Relaxed crystal structures

Pd7GaAs2 (I4/mmm), relaxed in r2SCAN:
{"group": "I4/mmm", "cell": {"a": 3.966, "c": 20.183}, "sites": [["Pd", "2a", 0, 0, 0], ["Pd", "4d", 0, 0.5, 0.25], ["Pd", "8g", 0, 0.5, 0.0949], ["Ga", "2b", 0, 0, 0.5], ["As", "4e", 0, 0, 0.1698]]}

PdGaSn (F-43m), relaxed in r2SCAN:
{"group": "F-43m", "cell": {"a": 6.207}, "sites": [["Pd", "4c", 0.25, 0.25, 0.25], ["Ga", "4a", 0, 0, 0], ["Sn", "4b", 0.5, 0.5, 0.5]]}

PdGaSn (F-43m), relaxed in PBEsol:
{"group": "F-43m", "cell": {"a": 6.18}, "sites": [["Pd", "4c", 0.25, 0.25, 0.25], ["Ga", "4a", 0, 0, 0], ["Sn", "4b", 0.5, 0.5, 0.5]]}

PdInGa (F-43m), relaxed in r2SCAN:
{"group": "F-43m", "cell": {"a": 6.178}, "sites": [["Pd", "4c", 0.25, 0.25, 0.25], ["Ga", "4a", 0, 0, 0], ["In", "4b", 0.5, 0.5, 0.5]]}

Pd2GaSn3 (R3m), relaxed in r2SCAN:
{"group": "R3m", "cell": {"a": 4.477, "c": 22.059}, "sites": [["Pd", "3a", 0, 0, 0], ["Pd", "3a", 0, 0, 0.4973], ["Ga", "3a", 0, 0, 0.3746], ["Sn", "3a", 0, 0, 0.1203], ["Sn", "3a", 0, 0, 0.6281], ["Sn", "3a", 0, 0, 0.8746]]}

Pd3Ga2Sn4 (P-3m1), relaxed in r2SCAN:
{"group": "P-3m1", "cell": {"a": 4.414, "c": 11.174}, "sites": [["Pd", "1a", 0, 0, 0], ["Pd", "2d", "1/3", "2/3", 0.6744], ["Ga", "2d", "1/3", "2/3", 0.9291], ["Sn", "2c", 0, 0, 0.236], ["Sn", "2d", "1/3", "2/3", 0.4163]]}

Pd2GaSn3 (R-3m), relaxed in r2SCAN:
{"group": "R-3m", "cell": {"a": 4.466, "c": 44.498}, "sites": [["Pd", "3a", 0, 0, 0], ["Pd", "3b", 0, 0, 0.5], ["Pd", "6c", 0, 0, 0.2529], ["Ga", "6c", 0, 0, 0.3163], ["Sn", "6c", 0, 0, 0.0589], ["Sn", "6c", 0, 0, 0.4359], ["Sn", "6c", 0, 0, 0.1891]]}

Pd2GaSn3 (R-3m), relaxed in r2SCAN:
{"group": "R-3m", "cell": {"a": 4.479, "c": 44.093}, "sites": [["Pd", "6c", 0, 0, 0.3744], ["Pd", "6c", 0, 0, 0.1229], ["Ga", "6c", 0, 0, 0.0618], ["Sn", "6c", 0, 0, 0.311], ["Sn", "6c", 0, 0, 0.4347], ["Sn", "6c", 0, 0, 0.1877]]}

Pd2GaSn3 (Pcca), relaxed in r2SCAN:
{"group": "Pcca", "cell": {"a": 6.413, "b": 11.917, "c": 6.416}, "sites": [["Pd", "4c", 0, 0.1187, 0.25], ["Pd", "4c", 0, 0.364, 0.25], ["Ga", "4d", 0.25, 0, -0.0038], ["Sn", "4e", 0.25, 0.5, 0.0008], ["Sn", "8f", 0.1604, 0.2366, 0.5901]]}

Pd2GaSn3 (I-42d), relaxed in r2SCAN:
{"group": "I-42d", "cell": {"a": 6.364, "c": 12.664}, "sites": [["Ga", "4a", 0, 0, 0], ["Sn", "4b", 0, 0, 0.5], ["Sn", "8c", 0, 0, 0.2475], ["Pd", "8d", 0.2407, 0.25, 0.125]]}
